Relaxed crystal structures

Li3LuP2 (P-3m1), relaxed in r2SCAN+rVV10:
{"group": "P-3m1", "cell": {"a": 4.052, "c": 6.489}, "sites": [["Li", "1a", 0, 0, 0], ["Li", "2d", "1/3", "2/3", 0.1492], ["Lu", "1b", 0, 0, 0.5], ["P", "2d", "1/3", "2/3", 0.7478]]}
